Relaxed structures: amorphous SiO2/HfO2 with an oxide layer of 50% Rb and 50% Y

Each slab has the added oxide between SiO2 below and HfO2 above. Learned potentials melted, quenched and relaxed it. DFT then relaxed only its middle, for up to 12 steps.

A slab (Hf24O104Rb4Si24Y4), relaxed in r2SCAN:
160
Lattice="10.5 0 0 0 10.5 0 0 0 29" pbc="T T F"
O 8.543 4.627 5.141
O 1.223 1.496 5.172
O 0.797 4.043 5.165
O 10.306 6.548 5.163
O 5.775 4.204 5.402
O 3.434 2.932 5.456
O 0.224 9.252 5.501
Si 10.056 5 5.645
Si 1.808 2.898 5.781
Si 1.114 0.074 5.953
Si 7.151 4.893 5.965
O 6.842 6.506 5.997
O 2.092 7.518 5.993
Si 0.482 7.724 6.045
O 2.669 10.062 6.006
O 4.549 8.046 6.303
Si 4.738 3.371 6.359
Si 3.081 8.616 6.641
Si 5.918 7.465 6.934
O 5.706 2.26 7.129
O 0.391 0.531 7.321
O 10.038 4.964 7.276
O 1.788 3.089 7.418
O 7.397 4.171 7.412
O 6.677 8.809 7.416
O 8.363 1.619 7.506
O 4.088 4.281 7.555
O 0.072 7.45 7.62
Si 7.131 2.637 7.896
Si 9.507 0.617 8.129
O 5.611 6.534 8.226
O 2.691 8.867 8.206
O 8.942 9.605 8.233
Si 2.647 4.184 8.291
O 1.87 5.605 8.28
Si 0.286 5.98 8.301
Si 7.537 9.067 8.761
O 6.932 2.703 9.47
O 9.909 1.087 9.598
O 7.469 7.701 9.616
O 6.782 10.23 9.618
O 10.013 5.998 9.691
Si 3.489 8.601 9.682
Rb 2.156 1.149 9.758
Si 6.093 6.778 9.78
O 2.643 3.898 9.908
O 4.738 7.667 10.085
O 4.164 10.052 10.066
O 9.489 3.514 10.332
O 6.288 5.381 10.528
O 2.353 8.136 10.72
Si 5.618 10.392 10.744
Si 9.578 1.998 10.888
Si 9.734 5.001 10.935
Si 6.783 2.46 11.054
O 5.522 1.443 11.188
Si 2.213 4.483 11.424
O 8.143 1.613 11.522
O 0.674 4.912 11.657
O 0.336 1.714 11.82
O 8.586 5.47 11.93
O 3.014 5.825 11.883
O 6.644 3.642 12.083
O 6.54 7.085 12.06
O 5.999 9.6 12.084
Si 6.894 5.355 12.187
Si 2.701 7.44 12.197
O 2.451 3.189 12.363
O 4.115 8.049 12.819
Si 5.758 8.191 12.908
Si 1.403 2.051 13.046
O 1.638 7.961 13.235
O 2.261 0.756 13.354
O 6.649 5.351 13.817
Rb 9.277 7.326 14.137
Rb 7.185 0.926 14.197
O 0.544 2.679 14.21
O 6.297 8.368 14.392
Rb 3.802 4.441 14.463
Y 2.814 9.512 14.503
O 1.04 6.003 15.189
O 3.717 7.589 15.626
O 4.529 10.215 15.606
O 5.779 2.909 15.729
Y 0.321 4.057 15.79
Y 6.678 4.826 15.962
Hf 5.533 8.546 16.323
O 1.478 9.085 16.277
O 8.754 4.655 16.355
Hf 1.982 7.099 16.442
O 2.254 3.976 16.727
O 6.913 9.979 16.802
Y 5.227 1.332 16.973
O 6.689 6.922 16.999
O 3.04 0.755 17.856
O 10.223 0.95 17.858
O 0.298 6.174 17.945
O 3.074 6.217 17.938
O 0.025 3.623 18.105
Hf 1.29 10.18 18.057
O 7.139 1.625 18.187
Hf 8.897 4.812 18.393
O 4.897 8.249 18.398
O 9.971 8.977 18.419
Hf 8.274 10.266 18.376
Hf 1.825 4.637 18.491
O 6.892 4.693 18.47
O 4.683 3.044 18.716
Hf 6.635 7.034 19.047
O 1.874 8.53 19.122
O 7.437 8.79 19.288
Hf 3.507 7.348 19.534
Hf 0.061 7.448 19.535
Hf 3.381 1.788 19.572
Hf 10.336 2.119 19.572
Hf 6.578 2.761 19.611
O 8.734 6.369 19.736
O 1.841 3.16 19.784
O 8.658 3.373 19.794
O 1.463 0.665 19.973
O 8.812 0.747 20.078
O 5.185 1.012 20.096
O 1.687 6.128 20.099
O 5.094 6.18 20.066
O 3.392 2.056 21.679
O 6.897 2.057 21.68
O 10.385 2.06 21.685
O 3.401 7.311 21.685
O 6.896 7.31 21.689
O 10.395 7.312 21.693
O 3.396 4.783 21.87
O 6.895 4.782 21.879
O 10.392 4.786 21.883
O 3.391 10.031 21.878
O 6.895 10.029 21.881
O 10.39 10.032 21.885
Hf 1.641 0.649 22.168
Hf 5.144 0.645 22.162
Hf 8.641 0.649 22.169
Hf 1.646 5.902 22.169
Hf 5.146 5.9 22.167
Hf 8.643 5.901 22.175
Hf 3.393 3.314 23.261
Hf 6.892 3.309 23.266
Hf 10.391 3.313 23.269
Hf 3.394 8.562 23.272
Hf 6.893 8.562 23.275
Hf 10.393 8.565 23.279
O 1.641 2.021 23.636
O 5.144 2.017 23.631
O 8.639 2.018 23.642
O 1.651 7.27 23.644
O 5.144 7.267 23.645
O 1.646 4.462 23.691
O 5.14 4.459 23.692
O 8.641 4.46 23.699
O 8.642 7.269 23.651
O 1.642 9.713 23.699
O 5.143 9.711 23.695
O 8.641 9.713 23.703

A slab (Hf24O104Rb4Si24Y4), relaxed in r2SCAN:
160
Lattice="10.5 0 0 0 10.5 0 0 0 29" pbc="T T F"
O 5.078 5.465 5.136
O 4.267 8.167 5.082
O 4.216 2.88 5.21
O 3.462 0.288 5.325
O 9.48 2.924 5.522
O 1.594 2.156 5.604
O 6.843 3.628 5.575
O 1.657 8.867 5.721
Si 5.261 3.991 5.836
Si 5.203 6.975 5.761
Si 3.259 9.254 5.832
Si 3.172 1.799 5.881
O 6.788 7.422 5.864
O 10.28 0.239 5.957
O 8.656 5.58 6.045
Si 8.335 3.964 6.149
O 9.494 8.159 6.093
Si 0.085 1.847 6.154
Si 0.212 9.227 6.445
Si 8.275 7.118 6.525
O 4.516 6.729 7.201
O 4.916 3.97 7.448
O 3.715 9.208 7.403
O 3.427 1.845 7.492
O 8.313 3.641 7.73
O 0.013 2.103 7.755
O 8.092 7.309 8.146
O 0.502 9.185 8.063
Si 3.869 7.798 8.201
Si 4.4 2.756 8.421
Si 9.313 2.744 8.623
O 2.362 7.375 8.629
O 5.733 1.923 8.816
Si 1.098 8.233 9.251
O 8.331 1.663 9.356
O 10.411 7.097 9.473
Si 8.857 7.566 9.564
O 3.675 3.299 9.731
O 1.549 5.078 9.746
O 4.672 7.799 9.655
Si 6.809 1.558 9.946
O 9.99 3.471 9.907
O 8.826 9.031 10.165
Si 2.869 4.46 10.489
O 1.494 9.085 10.498
O 8.102 6.542 10.608
O 6.624 0.183 10.686
Si 0.534 4.298 10.773
Rb 3.467 0.258 10.92
O 3.84 5.601 11.034
O 6.519 2.766 11.062
Si 4.458 7.126 11.137
O 1.881 3.629 11.554
Y 8.391 10.104 11.909
O 10.236 4.987 12.004
O 5.863 6.908 11.951
Si 7.481 6.874 12.053
O 3.622 8.008 12.185
Si 6.892 2.644 12.605
O 8.454 3.077 12.742
Rb 0.721 8.081 12.777
O 7.999 8.197 12.785
O 6.774 1.073 13.13
Si 9.085 4.541 13.058
O 7.9 5.633 13.053
O 5.922 3.464 13.611
O 9.735 0.215 13.653
O 4.223 0.338 14.064
Y 4.328 8.398 14.159
Si 5.789 0.548 14.349
Rb 2.298 4.221 14.353
O 9.742 4.467 14.537
O 1.361 1.569 14.763
O 6.251 9.562 14.845
Si 10.374 0.94 14.933
O 1.008 6.575 15.066
Si 6.093 3.283 15.246
O 2.618 8.961 15.344
O 6.056 1.673 15.503
Rb 8.882 7.123 15.46
O 9.405 2.102 15.593
O 4.067 6.757 15.594
O 7.512 3.889 15.68
Si 9.11 3.648 15.818
Y 2.688 0.462 16.033
O 4.902 4.035 15.977
O 0.085 10.409 16.239
Hf 2.069 7.296 16.39
Y 6.393 9.648 17.063
O 9.613 4.344 17.192
Hf 4.834 5.665 17.154
O 4.611 0.373 17.349
O 2.719 5.541 17.522
O 7.905 0.538 17.674
O 5.521 7.632 17.746
O 0.461 8.082 17.709
O 8.265 8.476 17.793
O 6.808 5.205 17.969
Hf 9.795 9.892 18
O 2.396 1.296 18.158
O 2.945 8.294 18.251
O 9.88 1.344 18.9
O 4.514 4.651 18.967
Hf 4.323 1.147 19.123
Hf 9.732 4.717 19.129
O 6.03 2.297 19.356
Hf 2.498 4.76 19.424
O 6.048 9.594 19.387
Hf 7.855 1.292 19.469
O 0.796 3.491 19.473
O 0.759 6.023 19.463
Hf 1.444 7.983 19.492
Hf 4.55 8.174 19.459
Hf 7.507 7.994 19.573
O 0.744 9.877 19.593
Hf 1.213 1.454 19.692
Hf 6.346 4.628 19.708
O 8.426 3.303 19.99
O 8.639 6.327 20.027
O 3.208 2.756 20.09
O 3.177 6.644 20.148
O 5.931 6.706 20.114
O 8.553 9.845 20.079
O 3.582 10.025 20.131
O 2.041 1.227 21.714
O 7.291 1.224 21.714
O 2.041 4.725 21.715
O 7.289 4.726 21.716
O 2.041 8.226 21.713
O 7.291 8.222 21.713
O 4.569 1.227 21.915
O 9.821 1.223 21.914
O 4.569 4.729 21.914
O 9.819 4.721 21.915
O 4.57 8.227 21.912
O 9.82 8.224 21.911
Hf 3.459 2.977 22.198
Hf 8.708 2.972 22.2
Hf 3.458 6.478 22.199
Hf 8.709 6.473 22.198
Hf 3.458 9.976 22.199
Hf 8.709 9.975 22.198
Hf 0.797 1.222 23.301
Hf 6.044 1.225 23.301
Hf 0.795 4.721 23.301
Hf 6.044 4.726 23.302
Hf 0.794 8.222 23.3
Hf 6.046 8.225 23.3
O 2.092 2.974 23.672
O 4.898 2.978 23.727
O 7.339 2.974 23.67
O 10.151 2.971 23.726
O 2.093 6.476 23.672
O 4.901 6.479 23.726
O 7.343 6.477 23.673
O 10.152 6.473 23.723
O 2.092 9.974 23.672
O 4.901 9.975 23.725
O 7.341 9.977 23.67
O 10.151 9.972 23.725

A slab (Hf24O104Rb4Si24Y4), relaxed in r2SCAN:
160
Lattice="10.5 0 0 0 10.5 0 0 0 29" pbc="T T F"
O 6.141 0.869 5.143
O 5.346 5.989 5.321
O 4.824 8.987 5.264
O 8.602 1.873 5.43
O 6.362 3.542 5.37
O 3.577 0.885 5.763
Si 7.016 2.098 5.77
Si 4.957 0.007 5.871
O 0.947 1.643 5.904
O 10.083 3.88 5.893
Si 5.143 7.518 5.931
O 1.465 5.712 5.997
O 9.335 6.486 5.954
Si 9.977 2.309 6.239
Si 5.979 4.816 6.299
Si 10.425 5.354 6.449
O 6.708 7.78 6.411
Si 2.174 0.802 6.584
O 1.809 9.721 6.556
Si 7.979 6.825 6.829
O 3.753 7.246 6.794
O 7.331 5.355 7.019
Si 2.366 6.455 7.148
O 6.782 2.084 7.383
O 5.356 10.391 7.469
O 5.014 4.557 7.58
O 1.222 7.476 7.693
O 9.706 1.882 7.785
Si 1.21 9.049 7.903
O 10.347 5.186 8.065
O 8.545 7.534 8.149
Si 6.513 0.741 8.24
O 2.41 1.189 8.18
O 10.334 9.829 8.178
O 2.702 5.34 8.275
O 7.905 10.429 8.258
Si 9.359 0.531 8.619
Si 4.13 4.897 8.896
O 2.109 9.432 9.277
O 6.077 1.797 9.547
Si 2.409 0.507 9.598
Si 10.3 4.968 9.629
O 4.048 3.522 9.807
O 4.737 6.08 9.78
Si 8.564 7.249 9.759
O 6.007 9.877 9.768
O 8.879 5.655 10.035
O 10.328 3.421 10.068
O 9.333 1.008 10.188
O 3.763 0.847 10.369
Si 4.76 2.14 10.381
O 1.001 5.744 10.364
O 7.139 7.515 10.46
O 1.317 1.187 10.581
O 9.673 8.095 10.613
Si 10.451 1.996 10.825
Si 6.286 8.896 10.914
Si 4.64 6.394 11.369
Rb 7.582 3.631 11.493
O 4.975 8.004 11.566
Si 1.546 5.92 11.869
O 3.13 6.139 11.882
O 5.1 2.37 11.959
O 5.678 5.581 12.258
Si 9.911 7.916 12.255
O 7.05 9.276 12.308
O 10.251 2.346 12.404
Rb 2.676 9.634 12.385
O 0.956 7.318 12.477
O 1.098 4.624 12.706
O 8.969 6.724 12.813
Y 6.929 7.148 13.077
O 9.851 9.28 13.089
Si 5.452 1.747 13.425
O 2.209 2.241 13.424
Si 0.875 3.132 13.357
O 4.826 0.252 13.665
O 7.045 1.742 13.661
Y 8.097 10.292 14.115
O 4.743 2.603 14.656
O 0.529 3.387 14.918
O 7.384 8.269 14.911
O 4.652 8.218 15.296
Rb 0.994 8.739 15.271
O 6.553 5.531 15.373
Y 2.55 2.589 15.51
Hf 4.691 10.11 15.545
O 9.641 0.285 15.725
Rb 9.613 5.584 15.822
O 6.529 0.158 16.111
O 2.864 0.394 16.066
Y 5.76 3.692 16.171
Hf 6.296 7.26 16.199
O 3.701 4.457 16.495
Hf 9.851 0.723 17.529
O 1.517 6.931 17.505
O 7.76 7.281 17.523
O 1.225 1.981 17.638
O 4.727 1.966 17.644
O 8.083 2.035 17.656
O 4.728 7.006 17.708
Hf 3.122 5.844 17.834
O 4.632 9.88 17.768
Hf 2.769 0.378 18.147
Hf 6.554 0.466 18.096
O 0.872 9.837 18.08
O 8.463 9.989 18.316
O 6.313 4.086 18.568
O 9.864 4.215 18.866
O 2.84 4.212 19.062
Hf 8.133 3.225 19.238
Hf 1.245 8.108 19.167
Hf 8.011 8.166 19.231
Hf 0.986 3.128 19.283
Hf 4.659 3.079 19.269
Hf 4.727 8.327 19.291
O 2.898 9.37 19.478
O 6.373 9.502 19.485
O 2.931 1.712 19.715
O 9.905 1.789 19.71
O 2.941 6.884 19.709
O 9.908 7.404 19.677
O 6.391 1.804 19.758
O 6.364 7.034 19.834
O 1.148 2.937 21.384
O 4.641 2.939 21.382
O 8.149 2.936 21.381
O 1.146 8.186 21.379
O 4.641 8.188 21.379
O 8.149 8.187 21.376
O 1.151 0.41 21.573
O 4.649 0.413 21.573
O 8.151 0.411 21.575
O 1.152 5.658 21.575
O 4.649 5.662 21.574
O 8.151 5.66 21.568
Hf 2.899 1.531 21.866
Hf 6.401 1.528 21.865
Hf 9.901 1.528 21.866
Hf 2.899 6.779 21.865
Hf 6.402 6.778 21.86
Hf 9.902 6.777 21.862
Hf 1.151 4.193 22.968
Hf 4.649 4.196 22.965
Hf 8.152 4.194 22.961
Hf 1.15 9.441 22.964
Hf 4.649 9.445 22.963
Hf 8.15 9.441 22.962
O 2.899 2.903 23.338
O 6.399 2.904 23.333
O 9.9 2.901 23.337
O 9.899 8.149 23.331
O 2.897 8.153 23.334
O 6.4 8.152 23.328
O 2.901 0.094 23.393
O 6.4 0.092 23.392
O 9.901 0.091 23.393
O 2.902 5.345 23.395
O 6.403 5.344 23.389
O 9.899 5.343 23.391

A slab (Hf24O104Rb4Si24Y4), relaxed in r2SCAN:
160
Lattice="10.5 0 0 0 10.5 0 0 0 29" pbc="T T F"
O 1.266 4.502 5.078
O 0.423 7.21 5.187
O 9.204 5.132 5.255
O 2.024 1.841 5.404
O 6.231 4.824 5.443
O 7.524 7.031 5.512
O 1.295 9.807 5.472
Si 0.225 5.643 5.643
O 9.134 9.117 5.627
O 6.347 9.361 5.593
O 3.734 3.728 5.787
Si 7.704 5.474 5.85
Si 2.143 3.384 5.907
Si 0.193 8.676 5.912
O 3.873 10.435 5.995
Si 2.305 0.413 6.137
Si 7.675 8.526 6.074
Si 4.957 4.532 6.472
Si 5.14 9.681 6.669
O 4.251 5.845 7.11
O 0.579 5.734 7.237
O 1.551 3.405 7.449
O 7.866 5.01 7.398
O 4.654 8.32 7.408
O 0.396 8.59 7.503
O 2.048 0.667 7.721
O 5.615 3.677 7.689
O 7.579 8.41 7.699
O 5.914 10.472 7.87
O 7.849 2.363 8.138
Si 7.139 3.821 8.218
Si 4.088 7.032 8.198
Si 1.022 4.642 8.361
O 2.556 7.418 8.548
Si 7.001 9.549 8.693
Si 1.189 8.236 8.851
O 8.222 0.003 9.152
Si 2.077 0.549 9.31
O 2.409 4.657 9.369
Si 7.755 1.502 9.515
O 10.395 4.711 9.519
O 4.927 6.577 9.474
O 3.635 0.723 9.619
O 1.538 9.577 9.702
O 7.083 4.319 9.755
O 0.308 7.327 9.824
O 6.212 1.585 9.945
O 6.211 9.026 9.986
O 1.197 1.651 10.148
Si 4.746 1.42 10.544
Si 10.265 6.005 10.599
O 4.248 2.97 10.724
Si 3.119 4.161 10.748
O 8.661 6.241 10.71
O 8.616 1.976 10.769
Si 7.498 5.196 11.047
Si 4.833 6.553 11.088
O 3.689 5.483 11.495
Si 5.624 9.255 11.5
O 4.486 8.048 11.617
O 4.953 0.265 11.697
Si 1.141 2.178 11.689
O 6.236 6 11.653
O 2.088 3.505 11.831
O 0.494 5.821 11.989
Si 8.69 2.697 12.22
O 8.006 4.165 12.189
O 10.312 2.861 12.319
O 6.769 9.029 12.541
O 1.645 1.01 12.662
Rb 1.796 8.408 12.869
O 8.114 1.915 13.463
Y 1.111 4.673 13.82
Y 7.565 10.364 13.953
Si 1.826 1.117 14.33
O 9.018 9.009 14.616
O 3.378 0.929 14.658
O 1.331 2.582 14.871
O 2.677 5.599 14.917
O 3.641 8.496 14.911
O 0.868 0.007 14.979
O 10.106 5.124 15.237
O 6.043 10.276 15.328
Rb 6.776 7.366 15.451
Rb 4.037 3.334 15.908
Rb 7.9 3.503 15.901
O 1.162 7.646 16.015
Hf 10.274 9.108 16.037
Hf 4.232 10.098 16
Hf 3.271 7.019 16.224
Hf 0.226 5.936 16.88
O 4.789 5.696 17.025
O 9.2 7.542 16.996
Y 0.729 1.977 17.141
O 9.774 0.12 17.304
O 2.372 0.358 17.335
O 4.458 8.526 17.252
O 1.148 4.114 17.453
O 5.336 0.768 17.785
O 2.13 6.346 17.916
O 9.119 5.292 18.051
O 9.348 2.357 18.565
O 6.388 7.196 18.573
O 6.781 3.634 18.713
O 4.204 3.545 18.879
Hf 5.453 5.389 18.857
Hf 8.511 7.323 18.88
O 7.861 9.21 18.944
Y 5.475 9.146 19.044
O 1.802 2.28 19.1
Hf 9.026 0.34 19.168
Hf 2.215 4.199 19.223
Hf 2.266 0.224 19.29
Hf 5.517 1.981 19.273
O 10.486 7.901 19.316
O 3.015 8.817 19.314
Hf 8.665 4.025 19.459
Hf 1.82 7.307 19.64
O 3.711 5.856 19.936
O 0.345 0.263 19.974
O 4.067 0.69 20.033
O 7.243 1.035 19.965
O 0.658 5.41 19.985
O 7.541 5.686 20.03
O 2.111 4.313 21.606
O 5.614 4.304 21.609
O 9.11 4.308 21.606
O 2.106 9.559 21.606
O 5.612 9.555 21.611
O 9.102 9.558 21.609
O 2.111 1.583 21.808
O 5.611 1.58 21.814
O 9.109 1.583 21.81
O 2.109 6.835 21.792
O 5.608 6.829 21.799
O 9.106 6.832 21.796
Hf 0.358 0.469 22.095
Hf 3.859 0.469 22.102
Hf 7.36 0.466 22.103
Hf 0.357 5.718 22.084
Hf 3.856 5.716 22.09
Hf 7.358 5.713 22.09
Hf 2.111 3.054 23.192
Hf 5.612 3.051 23.196
Hf 9.112 3.054 23.194
Hf 2.107 8.299 23.185
Hf 5.609 8.296 23.19
Hf 9.107 8.297 23.188
O 0.362 1.903 23.623
O 3.86 1.902 23.628
O 7.362 1.9 23.631
O 0.36 4.343 23.557
O 3.858 4.342 23.561
O 7.363 4.341 23.564
O 0.358 7.147 23.612
O 3.855 7.147 23.616
O 7.357 7.145 23.616
O 0.354 9.588 23.56
O 3.853 9.587 23.564
O 7.356 9.585 23.569

A slab (Hf24O104Rb4Si24Y4), relaxed in r2SCAN:
160
Lattice="10.5 0 0 0 10.5 0 0 0 29" pbc="T T F"
O 4.432 2.27 5.13
O 1.666 3.479 5.247
O 6.175 0.134 5.415
O 7.003 2.709 5.548
O 9.395 3.806 5.474
O 8.606 9.774 5.799
Si 5.783 1.675 5.857
Si 3.135 2.977 5.863
O 7.207 5.324 6.09
O 6.801 7.912 6.072
O 0.163 8.031 6.122
Si 0.353 3.848 6.198
Si 7.929 3.869 6.201
Si 7.053 9.508 6.242
O 0.58 0.2 6.356
O 3.737 4.37 6.428
Si 10.016 9.482 6.539
O 2.503 6.864 6.575
O 0.433 5.36 6.815
O 2.725 1.775 6.869
Si 6.63 6.561 6.977
Si 0.928 6.899 7.028
Si 3.577 5.791 7.174
O 0.365 2.667 7.345
O 5.041 6.431 7.266
Si 1.262 1.297 7.358
O 5.627 1.62 7.492
O 8.175 3.65 7.787
O 6.676 9.743 7.815
O 9.646 9.429 8.107
O 7.392 6.573 8.422
Si 6.426 0.661 8.549
O 2.892 5.455 8.605
O 0.65 7.372 8.583
O 1.536 0.612 8.787
O 7.923 1.244 8.812
Si 8.064 2.815 9.132
Si 10.17 8.514 9.347
O 1.889 3.154 9.522
O 3.78 9.049 9.453
O 5.884 0.249 9.998
O 3.677 1.219 9.996
Si 2.135 1.622 9.985
Si 2.601 4.552 9.994
Si 7.632 6.891 9.991
O 6.796 3.423 10.056
O 8.833 7.964 10.068
Y 2.385 7.615 10.242
O 9.155 3.205 10.299
Si 4.346 10.271 10.297
O 0.674 8.959 10.496
O 6.307 7.459 10.72
O 3.935 4.19 10.764
O 1.688 5.603 10.782
O 8.2 5.605 10.834
Si 7.933 4.033 11.112
O 1.61 1.472 11.518
O 4.158 9.953 11.875
O 3.855 7.409 12.015
Si 5.529 7.036 12.106
Rb 9.524 0.248 12.171
Y 5.086 3.56 12.368
O 5.848 5.561 12.455
O 7.661 3.483 12.572
Rb 0.174 5.052 12.837
Si 2.373 1.656 13.006
O 3.97 1.791 12.982
Si 4.142 8.792 12.999
O 5.704 8.253 13.224
O 1.954 3.164 13.569
O 1.631 0.616 13.953
O 3.295 9.131 14.259
O 4.262 4.233 14.491
O 9.902 9.353 14.543
O 8.225 0.972 14.789
Y 8.056 3.207 14.81
Si 2.72 3.814 14.858
O 6.994 5.358 15.029
O 1.842 5.151 15.108
O 1.305 7.593 15.095
Rb 9.193 6.823 15.188
Rb 5.473 0.285 15.291
Hf 1.365 9.617 15.282
O 9.862 3.632 15.619
Si 9.071 10.332 15.573
Si 2.219 6.53 15.858
Hf 5.459 5.078 16.023
O 3.838 6.707 15.958
O 2.731 2.969 16.215
O 6.432 3.172 16.228
O 10.411 0.398 16.355
O 8.069 9.413 16.536
O 2.327 9.235 17.058
Y 0.135 2.583 17.285
O 1.907 6.511 17.487
O 5.749 6.568 17.596
O 8.604 6.804 17.729
O 5.303 9.111 17.732
O 1.898 1.286 17.9
O 5.225 1.357 17.858
O 8.584 1.812 17.875
Hf 3.631 8.019 17.897
Hf 7.187 8.182 17.916
Hf 3.46 2.527 18.117
O 4.96 4.081 18.061
Hf 6.804 2.69 18.159
O 10.395 4.501 18.62
O 2.493 3.87 19.111
O 10.392 9.593 19.087
O 7.269 4.368 19.182
Hf 1.585 5.56 19.264
Hf 5.511 5.566 19.348
Hf 8.919 5.685 19.278
O 7.253 9.588 19.328
Hf 1.63 10.497 19.343
Hf 5.251 0.013 19.373
Hf 8.922 0.376 19.364
O 3.435 9.37 19.466
O 3.625 6.606 19.573
O 0.069 1.527 19.843
O 7.015 6.898 19.823
O 3.653 1.435 19.86
O 6.9 1.526 19.86
O 0.043 6.758 19.902
O 1.794 0.344 21.465
O 5.295 0.348 21.465
O 8.802 0.344 21.466
O 1.793 5.594 21.466
O 5.292 5.597 21.464
O 8.802 5.596 21.466
O 1.793 2.873 21.661
O 5.29 2.876 21.658
O 8.791 2.873 21.663
O 1.79 8.123 21.665
O 5.29 8.124 21.662
O 8.787 8.122 21.664
Hf 0.042 1.759 21.949
Hf 3.541 1.761 21.949
Hf 7.04 1.763 21.95
Hf 0.039 7.01 21.952
Hf 3.539 7.012 21.951
Hf 7.038 7.011 21.952
Hf 5.291 4.347 23.049
Hf 8.794 4.346 23.05
Hf 1.793 4.346 23.05
Hf 1.791 9.597 23.051
Hf 5.291 9.597 23.05
Hf 8.791 9.596 23.051
O 0.043 0.39 23.423
O 3.54 0.392 23.422
O 7.043 0.391 23.42
O 0.043 5.641 23.425
O 3.541 5.642 23.423
O 7.042 5.64 23.421
O 0.043 3.2 23.473
O 3.543 3.2 23.475
O 7.039 3.201 23.474
O 0.038 8.45 23.475
O 3.541 8.452 23.476
O 7.037 8.45 23.478

A slab (Hf24O104Rb4Si24Y4), relaxed in r2SCAN:
160
Lattice="10.5 0 0 0 10.5 0 0 0 29" pbc="T T F"
O 7.487 4.775 5.115
O 4.785 4.361 5.224
O 6.222 2.207 5.387
O 9.976 4.324 5.548
O 2.153 3.563 5.584
O 9.567 6.902 5.58
Si 6.265 3.812 5.673
O 1.538 8.068 5.8
O 0.274 1.742 5.874
Si 8.825 5.439 5.878
O 6.051 10.086 5.947
O 8.296 1.01 6.04
O 9.984 9.557 5.969
Si 0.625 3.317 6.118
Si 3.409 4.463 6.107
O 2.889 5.972 6.129
O 4.306 8.141 6.204
Si 10.488 8.053 6.318
Si 6.728 1.001 6.371
Si 9.77 0.587 6.461
Si 2.859 7.511 6.568
Si 5.507 8.925 6.95
O 6.395 3.799 7.293
O 8.242 5.737 7.364
O 6.797 7.999 7.388
O 3.838 4.085 7.641
O 0.604 3.731 7.672
O 6.477 1.127 7.999
O 0.049 7.833 7.97
O 9.853 0.628 8.068
Si 7.15 6.618 8.181
O 2.609 7.785 8.152
Si 5.287 4.387 8.303
O 4.895 9.647 8.268
O 5.663 5.964 8.369
Si 5.577 0.394 9.112
Si 1.239 8.084 9.054
Si 1.01 3.222 9.233
Si 0.167 0.334 9.394
O 1.263 9.664 9.382
O 1.076 1.638 9.552
O 4.304 1.304 9.682
O 2.552 3.552 9.696
O 7.659 6.836 9.668
O 5.198 3.749 9.758
Si 3.925 2.819 10.19
O 6.652 0.254 10.342
O 10.467 3.8 10.306
O 9.47 0.044 10.402
O 1.06 7.356 10.511
O 8.262 2.297 10.692
O 5.553 8.224 10.704
Rb 3.757 6.25 10.879
Si 8.1 0.722 10.974
Si 6.947 7.571 10.957
Si 9.288 3.384 11.383
O 8.45 4.768 11.431
O 8.214 8.446 11.421
O 3.908 2.993 11.782
Rb 4.196 10.017 12.1
O 6.735 6.527 12.234
Si 0.963 7.707 12.205
O 8.251 0.233 12.532
O 0.004 9.032 12.475
Si 7.49 5.167 12.636
O 6.245 4.116 12.739
O 2.426 7.969 12.727
Si 8.872 9.191 12.665
O 9.632 2.873 12.85
Si 4.933 3.191 13.042
O 0.199 6.468 13.024
O 5.346 1.689 13.47
O 8.436 5.367 13.999
O 8.445 8.643 14.089
O 4.106 3.824 14.274
Si 10.023 5.853 14.385
Rb 5.159 6.628 14.578
Rb 1.647 10.025 14.816
O 0.203 4.444 14.913
Y 8.934 2.882 14.982
O 6.867 3.256 15.365
Hf 5.398 2.021 15.469
Y 2.285 3.953 15.63
O 10.112 6.815 15.705
O 9.855 0.99 15.825
O 6.667 0.534 15.895
O 3.296 1.751 15.884
Y 8.381 9.747 15.882
O 3.11 5.886 16.033
O 1.419 2.797 17.507
O 8.227 7.944 17.522
O 5.027 2.59 17.589
O 8.668 2.67 17.595
O 1.506 0.112 17.727
Hf 10.05 6.498 17.728
O 5.098 7.742 17.655
O 4.8 0.029 17.829
O 5.162 5.243 17.82
O 8.402 5.354 17.754
O 1.37 5.539 17.841
O 8.642 0.02 17.929
Hf 3.238 1.391 17.899
Hf 10.271 1.408 17.924
Hf 3.451 6.397 17.876
Y 6.814 1.309 18.09
Hf 6.731 6.595 18.215
O 2.966 8.105 18.926
O 10.394 8.108 18.907
Hf 4.907 9.172 19.227
Hf 5.034 3.863 19.292
Hf 8.535 3.925 19.275
Hf 1.44 4.029 19.264
Hf 8.473 9.132 19.332
Hf 1.475 9.393 19.346
O 3.202 2.815 19.374
O 10.3 2.787 19.511
O 6.79 2.859 19.578
O 6.731 7.991 19.629
O 3.275 5.316 19.681
O 10.152 5.346 19.699
O 3.204 0.043 19.788
O 10.259 0.07 19.774
O 6.775 5.33 19.797
O 6.73 10.431 19.76
O 1.486 4.144 21.414
O 4.988 4.14 21.413
O 8.483 4.143 21.412
O 1.49 9.393 21.418
O 4.983 9.392 21.412
O 8.485 9.391 21.415
O 1.485 1.421 21.61
O 4.983 1.42 21.611
O 8.485 1.418 21.609
O 1.486 6.672 21.609
O 4.986 6.669 21.607
O 8.486 6.67 21.609
Hf 3.234 0.306 21.9
Hf 6.733 0.307 21.897
Hf 10.235 0.308 21.899
Hf 3.235 5.557 21.895
Hf 6.735 5.557 21.895
Hf 10.235 5.559 21.896
Hf 1.485 2.894 22.999
Hf 4.985 2.894 23
Hf 8.484 2.895 22.997
Hf 1.487 8.143 23.001
Hf 4.986 8.144 22.997
Hf 8.486 8.144 23
O 3.233 1.748 23.426
O 6.735 1.749 23.421
O 10.234 1.749 23.424
O 3.236 4.189 23.371
O 6.735 4.191 23.373
O 10.232 4.191 23.37
O 3.237 6.996 23.422
O 6.736 6.998 23.421
O 10.236 6.998 23.423
O 3.238 9.439 23.377
O 6.732 9.44 23.371
O 10.234 9.44 23.375
